Relaxed structures: AlAs0.0625P0.9375/ZnS0.5Te0.5 on GaAs0.72P0.28(110)

Each layer is strained to the substrate's lattice, and an alloy is one quasirandom cell.

Bulk AlAs0.0625P0.9375, strained in its (110) plane (AlAs0.0625P0.9375), relaxed in r2SCAN+rVV10:
{"group": "Pmm2", "cell": {"a": 7.653, "b": 7.907, "c": 11.182}, "sites": [["Al", "2e", 0.25, 0, 0.4991], ["Al", "2e", 0.2551, 0, 0.9958], ["Al", "2f", 0.2503, 0.5, 0.999], ["Al", "2f", 0.2508, 0.5, 0.4998], ["Al", "2g", 0, 0.25, 0.7487], ["Al", "2g", 0, 0.2553, 0.2521], ["Al", "2h", 0.5, 0.2502, 0.2489], ["Al", "2h", 0.5, 0.2508, 0.748], ["As", "1a", 0, 0, 0.1263], ["P", "1a", 0, 0, 0.626], ["P", "1b", 0, 0.5, 0.126], ["P", "1b", 0, 0.5, 0.6261], ["P", "1c", 0.5, 0, 0.126], ["P", "1c", 0.5, 0, 0.626], ["P", "1d", 0.5, 0.5, 0.126], ["P", "1d", 0.5, 0.5, 0.6262], ["P", "4i", 0.2508, 0.2509, 0.875], ["P", "4i", 0.2511, 0.2508, 0.3771]]}

Bulk ZnS0.5Te0.5, strained in its (110) plane (8 S, 8 Te and 16 Zn atoms), relaxed in r2SCAN+rVV10:
32
Lattice="7.9069 0 0 0 11.182 0 0 0 8.2564" pbc="T T T"
Zn 3.78 0.04 0.849
Zn 0.02 5.428 0.896
Zn 0.134 0.214 1.012
S 1.932 4.079 0.988
S 5.997 4.079 0.964
Zn 3.964 5.255 1.014
Te 5.965 9.848 0.989
S 1.904 9.873 0.953
Zn 6.102 2.811 2.904
Zn 1.969 8.593 2.887
S 0.068 1.469 3.027
Te 3.891 6.871 3.04
Te 3.921 1.439 3.055
Zn 1.842 2.966 3.084
Te 0.048 6.879 3.071
Zn 5.919 8.427 3.128
Zn 0.02 0.375 5.14
S 1.899 4.054 5.213
Te 5.966 4.083 5.186
Zn 3.751 5.422 5.166
Te 1.928 9.829 5.193
Te 5.977 9.868 5.246
Zn 0.16 5.593 5.347
Zn 3.931 0.222 5.372
Zn 1.951 2.822 7.246
Zn 6.129 8.222 7.244
S 0.05 1.463 7.262
S 3.899 1.504 7.298
S 0.08 6.86 7.299
Te 3.917 6.886 7.272
Zn 5.95 2.665 7.367
Zn 1.819 8.408 7.392

A superlattice of the two layers (32 Al, 2 As, 30 P, 16 S, 16 Te and 32 Zn atoms), relaxed in r2SCAN:
128
Lattice="7.9069 0 0 0 11.182 0 0 0 31.8183" pbc="T T T"
Al 0.006 11.18 0.907
Al 3.945 -0.001 0.959
P 1.964 4.219 0.952
P 5.946 4.222 0.994
Al 0.006 5.571 1
P 1.964 9.859 0.969
P 5.942 9.859 0.965
Al 3.951 5.491 1.104
P 3.955 1.45 2.855
As 7.904 1.453 2.861
Al 2.009 2.849 2.875
Al 5.897 2.856 2.907
P 3.954 7.057 2.885
P 7.905 7.056 2.851
Al 1.972 8.431 2.868
Al 5.934 8.439 2.868
Al 3.952 0.031 4.777
P 1.985 4.264 4.789
P 5.921 4.268 4.814
Al 0 5.629 4.773
Al 3.952 5.645 4.806
P 1.986 9.823 4.802
P 5.92 9.826 4.799
Al 0 11.169 4.817
P 0.001 1.454 6.692
P 3.952 1.457 6.685
Al 1.977 2.831 6.695
Al 5.929 2.829 6.71
P 0.001 7.042 6.688
P 3.951 7.047 6.711
Al 1.981 8.41 6.71
Al 5.924 8.406 6.699
Al 0 0.004 8.576
Al 3.953 0.035 8.594
P 1.981 4.254 8.609
P 5.925 4.257 8.618
Al 0 5.623 8.6
Al 3.952 5.628 8.608
P 1.982 9.834 8.615
P 5.924 9.837 8.592
P 3.956 1.445 10.512
As 7.904 1.443 10.549
Al 2.017 2.848 10.529
Al 5.889 2.859 10.54
P 3.955 7.054 10.51
P 7.905 7.052 10.502
Al 1.976 8.421 10.534
Al 5.931 8.429 10.505
Al 3.95 0.04 12.438
P 1.985 4.27 12.436
Al 0.01 5.622 12.402
Al 3.944 5.641 12.419
P 5.921 9.825 12.436
P 5.923 4.27 12.458
P 1.988 9.826 12.473
Al 0.004 11.175 12.523
Al 5.933 8.262 14.219
P 3.935 1.489 14.31
Al 1.971 2.815 14.313
Al 5.939 2.779 14.317
P 0.024 6.997 14.319
P 3.931 6.998 14.342
Al 1.974 8.367 14.344
P 0.023 1.476 14.379
Zn 3.789 0.054 16.13
Zn 3.952 5.447 16.087
Zn 0.007 5.494 16.098
S 5.955 4.107 16.209
S 1.943 9.772 16.225
Zn 0.15 0.187 16.317
S 1.954 4.104 16.255
Te 5.953 9.799 16.339
Zn 6.081 2.783 18.162
Zn 1.974 8.509 18.186
S 0.063 1.446 18.338
Te 3.89 6.791 18.313
Te 3.91 1.403 18.368
Zn 1.847 2.944 18.379
Te 0.057 6.794 18.385
Zn 5.921 8.321 18.444
Zn 0.022 0.333 20.437
Zn 3.757 5.357 20.449
S 1.899 4.004 20.524
Te 5.97 4.024 20.472
Te 1.93 9.786 20.472
Te 5.983 9.817 20.533
Zn 3.938 0.176 20.681
Zn 0.159 5.537 20.667
Zn 6.125 8.177 22.539
S 0.05 1.407 22.569
S 3.902 1.444 22.616
Zn 1.953 2.763 22.552
S 0.078 6.817 22.61
Te 3.916 6.836 22.552
Zn 5.951 2.61 22.66
Zn 1.823 8.366 22.675
Zn 3.786 11.169 24.434
S 1.932 4.032 24.547
S 5.994 4.035 24.509
Zn 0.018 5.383 24.465
S 1.91 9.816 24.505
Zn 0.136 0.153 24.575
Zn 3.962 5.209 24.562
Te 5.967 9.784 24.565
Zn 1.972 8.529 26.434
Zn 6.099 2.773 26.453
S 0.069 1.437 26.571
Te 3.92 1.401 26.636
Te 3.891 6.8 26.608
Zn 1.845 2.932 26.657
Te 0.054 6.812 26.659
Zn 5.922 8.352 26.706
Zn 0.014 0.328 28.665
Zn 3.763 5.332 28.736
Te 1.923 9.789 28.717
S 1.89 3.991 28.802
Te 5.973 3.997 28.76
Te 5.989 9.819 28.813
Zn 3.94 0.158 28.948
Zn 0.14 5.535 28.954
S 0.022 1.376 30.83
Te 3.943 6.934 30.761
S 3.927 1.401 30.924
Zn 1.955 2.812 30.897
S 0.03 6.888 30.896
Zn 5.944 2.707 31.035
Zn 1.828 8.435 30.965
Zn 6.107 8.395 30.99
